Relaxed structures from a DFT study of these cases:
- an O vacancy with added N near the interface of amorphous Al2O3 on amorphous In3GaZn2O8
- an O vacancy near the interface of amorphous Al2O3 on amorphous In3GaZn2O8

They can include metastable forms and reference structures, such as a clean host or a free molecule. Learned potentials proposed many of the starting structures, and made any amorphous part.

A periodic cell (Al52Ga10In30NO157Zn20, charge +2, net moment 1 μB), relaxed in r2SCAN:
270
Lattice="11 0 0 0 11 0 0 0 26.1985" pbc="T T T"
O 0.369 7.684 0.032
O 9.774 4.921 0.193
O 7.5 9.506 0.234
In 8.288 3.502 0.351
Zn 6.692 0.175 0.649
In 2.605 3.88 0.567
O 5.773 7.119 0.6
O 10.841 10.695 0.727
Zn 3.594 0.417 0.756
Ga 5.839 5.241 1.045
O 6.029 3.205 1.085
In 3.741 7.496 1.089
In 9.274 9.304 1.285
O 3.959 5.287 1.461
In 10.972 6.005 1.469
O 3.048 9.583 1.605
Zn 0.063 2.558 1.71
Zn 1.252 10.097 1.829
O 3.248 2.173 1.856
O 9.188 2.525 1.897
O 5.346 0.137 2.053
O 1.055 4.19 2.178
O 9.528 7.42 2.278
O 0.885 1.033 2.749
In 5.405 2.09 2.704
O 6.438 5.575 2.892
O 8.771 10.58 2.85
O 4.146 7.516 3.135
Zn 4.341 5.003 3.437
In 4.149 9.732 3.449
Ga 10.386 0.168 3.546
Ga 2.442 1.778 3.519
O 0.741 6.651 3.458
O 0.246 9.493 3.577
Zn 8.899 2.607 3.763
O 7.14 1.834 3.947
Ga 10.179 7.747 3.983
Zn 8.027 5.372 4.088
O 4.754 3.308 4.167
O 6.023 9.3 4.153
O 3.453 0.48 4.348
In 0.843 4.629 4.263
Zn 2.519 7.173 4.26
In 6.157 7.291 4.264
O 9.66 4.343 4.384
In 7.402 10.757 4.491
O 2.907 5.343 4.716
O 8.337 7.279 4.76
O 9.986 1.351 4.851
O 1.758 2.754 4.913
O 2.898 8.814 5.206
Zn 1.086 9.464 5.406
In 6.257 2.745 5.698
O 7.133 4.727 5.732
O 10.768 7.979 5.766
O 8.739 10.054 5.942
Zn 4.231 0.54 6.136
O 6.229 0.509 6.111
O 5.217 6.909 6.088
In 2.882 4.096 6.433
O 0.747 4.894 6.382
Zn 1.132 1.704 6.468
In 9.423 4.212 6.521
O 4.362 2.467 6.614
In 8.82 8.119 6.808
In 9.444 0.781 6.855
O 8.045 2.567 6.884
O 0.714 10.759 6.854
Zn 5.958 5.444 7.139
Zn 0.443 6.629 7.068
In 3.94 8.217 7.056
O 10.541 2.535 7.328
O 9.463 6.09 7.548
O 4.278 10.245 7.612
O 1.826 7.847 7.784
O 2.075 2.671 7.888
O 7.108 8.567 7.917
O 4.157 4.828 7.986
In 6.523 10.663 8.033
Ga 0.864 9.485 8.217
O 10.186 8.829 8.623
O 8.437 0.438 8.659
In 4.002 2.469 8.695
O 6.787 4.794 8.848
O 5.923 1.603 8.95
In 7.684 2.705 8.957
In 0.365 3.003 9.217
Zn 8.587 5.541 9.243
O 4.383 7.913 9.154
O 9.373 3.78 9.767
Zn 2.24 7.505 9.765
O 1.811 9.62 9.795
In 3.981 10 9.82
In 6.548 8.06 9.851
O 3.406 0.983 10.047
O 10.948 1.108 10.028
In 4.749 5.268 9.951
O 6.1 10.087 10.165
Ga 10.124 8.012 10.293
O 1.796 3.826 10.424
O 8.488 7.131 10.379
In 9.201 0.197 10.586
Zn 1.611 0.42 10.619
O 0.513 6.895 10.608
O 4.57 3.297 10.653
Zn 5.771 1.581 10.929
O 7.824 1.738 11.026
O 3.164 6.343 11.032
O 5.977 6.462 11.133
O 9.841 9.45 11.521
Ga 2.972 2.867 11.585
In 1.385 5.382 11.879
In 9.052 3.095 11.971
O 3.732 9.495 11.981
O 2.046 1.395 12.239
Zn 7.793 6.484 12.168
In 4.471 7.433 12.306
O 10.771 4.028 12.427
O 5.241 1.195 12.713
O 7.847 4.643 12.666
O 6.235 8.513 12.714
Zn 5.497 10.302 12.792
O 2.893 4.176 12.862
O 9.97 1.308 13.131
Ga 9.928 8.93 13.317
Ga 0.784 1.44 13.526
O 8.701 7.557 13.534
In 2.464 9.455 13.63
O 0.632 8.383 13.744
O 0.866 5.686 14.027
O 3.388 7.516 14.015
Ga 5.888 2.025 14.191
Al 10.907 4.257 14.153
O 5.649 3.866 14.303
Al 7.46 4.247 14.334
O 7.719 2.428 14.373
Zn 3.835 4.503 14.397
O 1.347 10.992 14.522
In 7.121 8.512 14.602
O 0.864 2.877 14.669
O 6.359 10.475 14.655
O 9.411 9.93 14.814
Al 0.746 7.106 14.976
O 9.409 4.507 15.068
In 9.126 1.062 15.155
O 7.244 5.727 15.388
O 3.059 9.405 15.705
O 5.251 1.577 15.922
O 4.037 5.786 15.929
O 10.204 7.274 15.88
Al 3.63 7.654 15.859
Al 8.942 6.012 15.969
O 5.599 7.704 15.957
O 2.985 3.541 16.244
O 1.919 6.897 16.238
Al 1.82 10.565 16.234
Al 6.14 0.068 16.283
Al 9.762 8.983 16.322
Al 1.189 2.664 16.414
Al 5.743 5.885 16.428
O 10.349 2.091 16.628
O 8.073 8.465 16.62
Al 2.391 5.214 16.706
O 7.828 0.406 16.766
O 1.994 1.185 16.879
Al 4.527 2.884 16.925
O 0.292 9.759 16.899
O 0.637 4.322 17.018
O 5.701 4.206 17.246
Al 9.709 3.591 17.351
O 5.493 9.861 17.393
O 8.856 5.191 17.541
Al 6.529 8.297 17.493
O 8 2.906 17.796
O 3.857 7.757 17.893
O 6.604 6.436 17.988
Al 7.237 4.482 18.118
O 2.6 10.296 18.189
Al 7.91 1.247 18.318
Al 4.079 9.423 18.341
O 4.17 2.048 18.416
O 2.517 5.311 18.482
Al 0.847 9.655 18.629
Al 2.499 1.181 18.696
O 1.433 2.655 18.883
Al 1.001 4.412 18.959
Al 2.698 6.978 18.974
O 6.452 0.647 19.143
O 1.314 8.019 19.078
O 10.15 3.528 19.166
O 6.84 8.592 19.239
O 10.153 9.12 19.222
O 9.331 0.921 19.329
O 10.961 5.782 19.354
O 0.8 0.277 19.485
Al 10.871 1.909 19.541
Al 7.206 6.871 19.7
Al 5.041 1.591 19.915
O 7.49 4.775 19.875
Al 10.679 7.465 19.852
Al 9.39 5.095 19.952
O 8.913 6.873 20.094
O 4.548 9.394 20.131
Al 9.488 10.386 20.224
Al 6.381 10.049 20.253
O 3.316 0.949 20.396
O 3.34 6.859 20.631
O 5.89 6.43 20.844
O 5.875 2.871 20.915
O 7.97 10.296 21.024
O 1.599 4.538 21.174
O 0.411 1.948 21.272
Al 6.097 4.671 21.28
Al 4.842 7.831 21.303
Al 1.004 0.213 21.357
O 5.53 0.393 21.36
O 2.118 9.797 21.358
Al 3.782 10.543 21.44
O 0.381 7.278 21.493
O 10.478 10.368 21.647
O 9.758 4.73 21.696
Al 2.937 5.561 21.746
O 6.207 8.826 21.97
Al 6.444 1.689 22.23
Al 1.292 3.094 22.217
O 4.332 4.579 22.175
Al 1.773 8.232 22.248
Al 0.243 5.639 22.404
O 8.152 2.107 22.524
O 3.655 8.302 22.616
Al 7.616 9.63 22.603
Al 8.722 3.795 22.771
O 7.207 4.773 22.757
O 2.721 2.428 23.083
O 2.008 6.342 23.085
O 1.093 0.325 23.204
O 3.92 10.922 23.268
O 0.536 4.047 23.441
O 9.082 9.031 23.384
Al 10.683 10.065 23.389
Al 4.132 3.407 23.493
O 7.011 0.054 23.577
O 5.621 2.454 23.628
O 0.843 8.67 23.754
Al 2.565 0.824 23.917
O 10.533 6.287 23.975
O 5.176 6.422 23.966
Al 8.52 1.447 24.204
Al 6.702 5.731 24.173
Al 4.2 7.791 24.193
Al 9.395 7.566 24.293
Al 5.364 10.725 24.261
O 9.226 3.299 24.422
O 9.943 0.414 24.501
Al 1.292 6.925 24.737
O 7.711 7.134 24.693
O 5.336 9.046 24.851
Al 10.86 4.168 25.093
O 4.068 3.469 25.274
O 2.922 7.542 25.388
Al 5.692 2.575 25.518
O 2.137 0.605 25.593
O 5.077 0.798 25.648
O 7.456 1.742 25.643
O 6.716 4.665 25.582
Al 0.33 0.821 25.651
Al 6.643 8.176 25.723
O 1.288 5.285 25.777
N 10.146 8.169 25.901
O 0.416 2.596 25.95

A periodic cell (Al52Ga10In30NO157Zn20, charge +4, net moment 1 μB), relaxed in HSE06:
270
Lattice="11 0 0 0 11 0 0 0 26.1985" pbc="T T T"
O 9.803 4.819 0.242
O 0.55 7.647 0.225
In 8.305 3.414 0.354
O 7.471 9.069 0.421
O 10.596 9.602 0.415
In 2.593 3.744 0.501
Zn 3.622 0.231 0.74
O 5.778 7.085 0.732
O 6.029 3.168 1.126
Ga 5.875 5.162 1.109
In 3.741 7.388 1.115
Zn 7.24 10.865 1.075
O 3.952 5.184 1.432
In 0.015 5.884 1.484
Zn 0.054 2.442 1.565
O 3.03 9.446 1.616
Zn 1.123 9.706 1.704
O 3.188 2.014 1.804
O 9.199 2.349 1.854
O 5.461 10.963 2.063
O 1.066 4.033 2.178
In 7.622 8.006 2.216
O 9.492 7.15 2.272
O 0.719 0.696 2.373
In 5.346 1.927 2.624
O 6.805 5.838 2.701
O 8.461 10.339 2.664
O 4.023 7.312 3.188
Ga 10.137 10.922 3.235
Ga 2.23 1.48 3.331
Zn 3.847 4.697 3.287
In 4.179 9.552 3.434
O 0.703 6.486 3.477
O 0.129 9.346 3.479
Zn 8.873 2.517 3.743
O 6.195 8.829 3.732
O 7.085 1.763 3.9
Ga 10.205 7.656 3.943
O 4.772 3.269 3.987
O 3.399 0.337 4.215
Zn 8.143 5.412 4.166
In 0.755 4.438 4.28
Zn 2.415 7.074 4.344
In 7.246 10.631 4.396
O 9.609 4.212 4.5
In 5.807 6.829 4.462
O 9.931 1.106 4.584
O 8.375 7.322 4.646
O 1.643 2.526 4.719
O 2.782 5.209 4.771
O 2.861 8.767 5.165
Zn 1.032 9.441 5.312
O 6.605 5.018 5.439
In 6.192 2.854 5.525
O 10.776 7.959 5.728
O 8.636 9.992 5.805
O 6.09 0.335 5.958
Zn 4.143 0.592 6.039
O 4.968 6.97 6.309
Zn 1.214 1.557 6.377
O 0.723 4.837 6.43
O 4.371 2.509 6.535
In 2.833 4.093 6.525
In 9.435 0.694 6.617
O 7.965 2.759 6.659
In 9.622 4.138 6.708
In 8.752 8.114 6.7
O 0.695 10.674 6.787
Zn 0.386 6.637 7.05
O 10.588 2.303 7.146
Zn 5.815 5.457 7.228
In 3.763 8.356 7.157
O 9.391 6.183 7.404
O 4.168 10.369 7.622
O 2.091 2.574 7.809
O 1.734 7.856 7.814
O 7.08 8.585 7.874
In 6.437 10.662 7.941
O 4.08 4.734 8.101
Ga 0.807 9.504 8.236
O 8.362 0.515 8.408
In 4.022 2.461 8.671
O 10.106 8.976 8.706
In 7.688 2.727 8.78
O 6.75 4.803 8.822
O 5.929 1.625 8.887
O 9.475 3.883 9.007
In 0.374 2.883 9.109
Zn 8.536 5.626 9.122
O 4.3 8.062 9.224
Zn 2.215 7.561 9.827
In 6.497 8.093 9.803
O 1.806 9.648 9.782
O 10.915 1.045 9.935
In 3.971 10.11 9.885
O 3.324 1.073 10.078
In 4.729 5.222 10.052
O 6.123 10.133 10.09
In 9.156 0.088 10.269
O 8.451 7.136 10.338
Ga 10.089 8.02 10.313
O 1.757 3.729 10.368
O 0.476 6.891 10.585
Zn 1.53 0.38 10.671
O 4.596 3.261 10.66
O 7.976 1.803 10.837
Zn 5.905 1.66 10.899
O 3.141 6.329 11.044
O 5.936 6.527 11.1
Ga 2.958 2.771 11.524
O 9.771 9.494 11.489
In 1.344 5.293 11.785
O 3.706 9.565 12.019
Zn 7.79 6.469 12.138
O 1.995 1.349 12.263
In 8.927 2.868 12.313
In 4.422 7.495 12.287
O 10.66 3.944 12.361
O 7.782 4.615 12.634
O 5.382 1.217 12.676
O 2.87 4.106 12.801
O 6.174 8.527 12.761
Zn 5.501 10.323 12.85
O 9.995 1.276 13.303
Ga 9.897 8.986 13.297
O 8.666 7.611 13.49
Ga 0.811 1.463 13.605
O 0.615 8.448 13.718
In 2.456 9.498 13.688
O 0.81 5.721 13.876
O 3.378 7.573 14.021
Al 10.875 4.284 14.068
Ga 5.905 2.045 14.199
O 7.758 2.454 14.304
O 5.644 3.872 14.346
Al 7.437 4.31 14.332
Zn 3.804 4.477 14.355
O 1.388 0.036 14.605
In 7.112 8.514 14.617
O 0.865 2.955 14.673
O 6.39 10.494 14.698
O 9.428 9.944 14.835
Al 0.752 7.11 14.883
O 9.383 4.559 14.976
In 9.136 1.057 15.245
O 7.242 5.772 15.393
O 10.221 7.278 15.823
O 3.057 9.424 15.762
O 5.286 1.608 15.929
O 4.056 5.808 15.915
Al 8.96 6.022 15.939
Al 3.624 7.671 15.861
O 5.611 7.736 15.998
O 3.002 3.565 16.239
O 1.906 6.875 16.168
Al 6.162 0.096 16.316
Al 9.796 8.972 16.3
Al 1.828 10.591 16.307
Al 1.183 2.705 16.409
Al 5.752 5.922 16.449
O 10.35 2.14 16.649
O 8.103 8.488 16.635
Al 2.426 5.24 16.707
O 7.838 0.462 16.815
O 1.966 1.232 16.938
Al 4.561 2.931 16.92
O 0.288 9.772 16.963
O 0.651 4.333 17.069
O 5.735 4.248 17.267
Al 9.736 3.613 17.429
O 5.519 9.899 17.434
O 8.891 5.21 17.514
Al 6.562 8.331 17.515
O 8.029 2.949 17.865
O 3.845 7.79 17.901
O 6.643 6.466 18.018
Al 7.274 4.542 18.137
O 2.606 10.349 18.231
Al 4.083 9.455 18.341
Al 7.954 1.291 18.37
O 4.203 2.087 18.41
O 2.535 5.351 18.477
Al 2.531 1.244 18.721
Al 0.858 9.695 18.69
O 1.469 2.7 18.977
Al 1.029 4.451 18.954
Al 2.719 7.004 19
O 6.5 0.694 19.187
O 10.181 3.575 19.23
O 1.356 8.067 19.156
O 6.86 8.626 19.27
O 9.37 0.978 19.401
O 0.02 5.815 19.443
O 10.211 9.168 19.351
O 0.82 0.309 19.591
Al 10.918 1.963 19.619
Al 7.262 6.915 19.718
Al 5.076 1.646 19.905
O 7.542 4.825 19.908
Al 10.727 7.506 19.926
Al 9.442 5.14 20.029
O 8.963 6.91 20.128
O 4.569 9.446 20.155
Al 6.435 10.095 20.283
Al 9.557 10.457 20.308
O 3.375 1.003 20.406
O 3.417 6.871 20.623
O 5.847 2.968 20.931
O 5.963 6.493 20.892
O 8.03 10.286 21.077
O 1.704 4.602 21.25
Al 6.165 4.75 21.307
Al 4.88 7.886 21.278
Al 1.04 0.301 21.449
O 5.595 0.463 21.382
O 0.469 2.02 21.353
Al 3.851 10.617 21.442
O 2.166 9.912 21.537
O 0.411 7.346 21.584
O 9.798 4.79 21.779
Al 3.001 5.652 21.812
O 10.516 10.475 21.775
O 6.213 8.884 22.009
Al 6.45 1.8 22.199
Al 1.393 3.17 22.254
O 4.432 4.755 22.35
Al 1.791 8.299 22.348
O 8.162 2.104 22.542
Al 0.289 5.707 22.482
O 3.688 8.227 22.635
Al 7.655 9.619 22.646
Al 8.775 3.775 22.798
O 7.259 4.77 22.795
O 2.829 2.472 23.117
O 2.024 6.386 23.154
O 4.031 10.894 23.259
O 1.139 0.553 23.372
Al 4.228 3.463 23.535
O 0.582 4.102 23.471
O 9.104 9.02 23.509
Al 10.644 10.044 23.464
O 7.114 0.014 23.677
O 5.682 2.462 23.66
O 0.871 8.774 23.838
Al 2.795 0.856 23.975
O 10.63 6.363 24.15
Al 8.437 1.367 24.223
Al 4.252 7.884 24.226
Al 6.882 5.689 24.252
O 5.527 6.734 24.291
Al 5.451 10.777 24.334
O 9.26 3.281 24.441
O 9.951 0.433 24.546
Al 9.509 7.658 24.55
Al 1.379 6.868 24.84
O 7.921 7.02 24.85
O 5.32 9.137 24.938
Al 0.533 1.1 25.03
Al 10.866 4.237 25.089
O 4.13 3.512 25.296
O 3.003 7.494 25.398
O 2.148 0.578 25.597
O 4.925 0.862 25.607
Al 5.702 2.506 25.582
O 6.768 4.627 25.644
Al 6.537 7.975 25.585
O 7.449 1.659 25.703
O 0.55 2.663 25.834
O 1.337 5.264 25.842
N 10.479 8.435 26.103

A periodic cell (Al52Ga10In30NO157Zn20, charge +4, net moment 1 μB), relaxed in HSE06:
270
Lattice="11 0 0 0 11 0 0 0 26.1985" pbc="T T T"
O 9.825 4.86 0.23
In 8.325 3.451 0.303
O 0.786 7.57 0.322
N 0.146 8.753 0.401
In 2.587 3.746 0.453
O 5.656 7.014 0.573
O 7.384 9.102 0.64
Zn 3.508 0.282 0.693
O 6.022 3.171 1.101
Ga 5.854 5.179 1.074
In 3.667 7.399 1.061
Zn 7.324 10.968 1.114
O 3.924 5.16 1.419
In 0.038 5.881 1.498
Zn 0.056 2.465 1.556
O 3.075 9.546 1.606
O 3.209 1.994 1.804
O 9.198 2.394 1.822
Zn 1.152 9.82 1.788
O 1.091 4.043 2.184
O 9.588 7.22 2.247
O 0.722 0.727 2.382
In 7.73 8.091 2.428
O 5.711 10.978 2.406
In 5.38 1.973 2.63
O 6.78 5.906 2.675
O 8.539 10.375 2.698
O 3.961 7.358 3.117
Zn 3.746 4.619 3.239
Ga 2.249 1.508 3.354
In 4.199 9.568 3.447
Ga 10.162 10.958 3.357
O 0.736 6.49 3.505
O 0.194 9.401 3.528
Zn 8.909 2.611 3.711
O 6.171 8.777 3.844
O 7.137 1.9 3.919
Ga 10.294 7.685 3.944
O 4.722 3.257 4.001
Zn 8.115 5.471 4.175
O 3.344 0.32 4.251
In 0.757 4.459 4.304
In 7.141 10.723 4.312
In 5.658 6.766 4.41
Zn 2.427 7.086 4.358
O 9.612 4.295 4.506
O 10.017 1.249 4.594
O 8.454 7.39 4.569
O 1.662 2.568 4.731
O 2.811 5.228 4.773
O 2.901 8.759 5.181
O 6.587 5.046 5.414
Zn 1.1 9.483 5.363
In 6.18 2.88 5.543
O 10.787 8.031 5.748
O 8.628 10.103 5.696
O 6.088 0.443 5.949
Zn 4.124 0.632 6.05
O 4.93 6.958 6.304
Zn 1.189 1.589 6.39
O 0.732 4.899 6.441
In 2.835 4.132 6.543
In 9.303 0.854 6.554
O 4.36 2.549 6.553
In 8.738 8.215 6.619
O 7.974 2.807 6.671
In 9.633 4.206 6.723
O 0.777 10.711 6.81
Zn 0.375 6.7 7.067
O 10.576 2.354 7.156
Zn 5.817 5.49 7.231
In 3.772 8.376 7.172
O 9.37 6.268 7.373
O 4.189 10.394 7.619
O 2.083 2.617 7.817
O 1.726 7.907 7.84
O 7.095 8.645 7.839
In 6.418 10.716 7.934
O 4.084 4.763 8.117
Ga 0.82 9.575 8.268
O 8.345 0.559 8.381
In 4.015 2.496 8.688
In 7.697 2.779 8.807
O 6.766 4.843 8.807
O 10.111 9.111 8.787
O 5.933 1.674 8.889
O 9.487 3.952 9.001
In 0.377 2.925 9.12
Zn 8.54 5.693 9.1
O 4.323 8.087 9.222
Zn 2.208 7.594 9.84
In 6.513 8.126 9.782
O 1.828 9.677 9.817
O 10.933 1.085 9.943
In 3.983 10.131 9.902
O 3.337 1.094 10.082
In 4.725 5.251 10.062
O 6.133 10.162 10.081
In 9.195 0.072 10.201
O 8.455 7.184 10.332
Ga 10.098 8.065 10.341
O 1.773 3.76 10.374
O 0.469 6.912 10.584
Zn 1.544 0.419 10.688
O 4.607 3.289 10.675
O 8.005 1.808 10.816
Zn 5.924 1.672 10.899
O 3.141 6.364 11.046
O 5.948 6.553 11.084
Ga 2.97 2.805 11.541
O 9.78 9.527 11.517
In 1.346 5.319 11.791
O 3.724 9.578 12.033
Zn 7.797 6.479 12.13
O 2.017 1.38 12.279
In 8.943 2.858 12.31
In 4.439 7.509 12.291
O 10.676 3.939 12.356
O 7.797 4.619 12.62
O 5.404 1.224 12.673
O 2.879 4.144 12.809
O 6.193 8.533 12.758
Zn 5.519 10.331 12.859
O 10.012 1.286 13.325
Ga 9.903 8.999 13.311
O 8.679 7.613 13.489
Ga 0.827 1.47 13.619
O 0.621 8.454 13.733
In 2.466 9.492 13.697
O 0.8 5.73 13.871
O 3.391 7.567 14.023
Al 10.884 4.282 14.063
Ga 5.912 2.053 14.201
O 7.765 2.456 14.3
O 5.654 3.88 14.336
Al 7.45 4.313 14.318
Zn 3.817 4.495 14.364
O 1.405 0.038 14.61
In 7.12 8.506 14.62
O 0.88 2.965 14.684
O 6.392 10.484 14.7
O 9.431 9.948 14.849
Al 0.751 7.109 14.892
O 9.389 4.558 14.964
In 9.139 1.061 15.254
O 7.251 5.768 15.388
O 10.221 7.273 15.833
O 3.058 9.411 15.771
O 5.288 1.602 15.926
O 4.058 5.798 15.926
Al 8.967 6.011 15.939
Al 3.628 7.658 15.866
O 5.614 7.723 15.996
O 1.908 6.86 16.171
Al 6.161 0.087 16.315
O 3.007 3.556 16.253
Al 9.794 8.968 16.308
Al 1.833 10.584 16.313
Al 1.195 2.7 16.419
Al 5.76 5.907 16.446
O 8.102 8.484 16.636
O 10.363 2.13 16.659
Al 2.423 5.227 16.721
O 7.836 0.455 16.816
O 1.976 1.224 16.946
Al 4.563 2.917 16.929
O 0.292 9.764 16.964
O 0.658 4.32 17.091
O 5.743 4.229 17.259
Al 9.752 3.602 17.442
O 5.518 9.887 17.431
O 8.896 5.191 17.51
Al 6.562 8.317 17.511
O 8.04 2.93 17.871
O 3.844 7.777 17.9
O 6.649 6.447 18.009
Al 7.281 4.52 18.131
O 2.604 10.336 18.236
Al 4.083 9.442 18.339
Al 7.95 1.272 18.377
O 4.214 2.071 18.421
O 2.54 5.341 18.49
Al 2.543 1.228 18.73
Al 0.854 9.68 18.69
O 1.475 2.677 18.992
Al 1.044 4.436 18.996
Al 2.718 6.996 19.001
O 6.5 0.661 19.195
O 10.186 3.558 19.242
O 1.353 8.056 19.165
O 6.861 8.601 19.263
O 10.202 9.151 19.345
O 9.366 0.956 19.405
O 0.011 5.803 19.442
O 0.809 0.285 19.597
Al 10.913 1.941 19.611
Al 7.255 6.887 19.712
Al 5.085 1.609 19.914
O 7.545 4.799 19.901
Al 10.715 7.492 19.924
Al 9.436 5.122 20.031
O 8.954 6.891 20.134
O 4.564 9.417 20.147
Al 6.431 10.055 20.285
Al 9.549 10.433 20.313
O 3.392 0.968 20.413
O 3.406 6.853 20.63
O 5.894 2.909 20.936
O 5.949 6.447 20.867
O 8.022 10.277 21.08
O 1.685 4.577 21.193
Al 6.163 4.707 21.302
Al 4.881 7.845 21.272
Al 1.01 0.277 21.445
O 5.596 0.412 21.401
O 0.443 1.997 21.351
Al 3.859 10.569 21.457
O 0.4 7.34 21.583
O 2.156 9.912 21.554
O 9.793 4.771 21.784
Al 3.003 5.597 21.78
O 10.502 10.435 21.79
O 6.224 8.841 21.971
Al 6.47 1.743 22.205
Al 1.383 3.158 22.217
O 4.402 4.626 22.254
Al 1.812 8.274 22.331
Al 0.281 5.702 22.466
O 8.175 2.06 22.581
O 3.695 8.274 22.608
Al 7.65 9.568 22.633
Al 8.776 3.746 22.806
O 7.261 4.722 22.793
O 2.812 2.439 23.08
O 2.035 6.366 23.113
O 4.045 10.883 23.306
O 1.096 0.538 23.353
O 0.6 4.098 23.446
O 9.101 8.95 23.449
Al 4.237 3.399 23.508
Al 10.634 9.976 23.484
O 5.676 2.364 23.682
O 7.133 10.958 23.701
O 0.894 8.72 23.846
Al 2.749 0.829 23.908
O 5.375 6.498 23.997
Al 8.431 1.295 24.238
Al 6.833 5.69 24.22
O 10.62 6.342 24.161
Al 4.317 7.805 24.157
O 9.289 3.285 24.449
Al 5.468 10.728 24.369
O 9.955 0.384 24.597
Al 9.479 7.627 24.555
Al 1.411 6.894 24.8
O 7.836 7.065 24.848
O 5.427 9.038 24.856
Al 0.512 1.159 24.978
Al 10.883 4.289 25.064
O 4.123 3.404 25.279
O 3.042 7.519 25.323
O 2.125 0.62 25.545
Al 5.7 2.434 25.601
O 6.789 4.644 25.635
O 7.482 1.625 25.736
Al 6.603 8.044 25.731
O 5.035 0.738 25.754
O 0.559 2.696 25.826
O 1.365 5.269 25.793
O 10.063 8.768 25.899
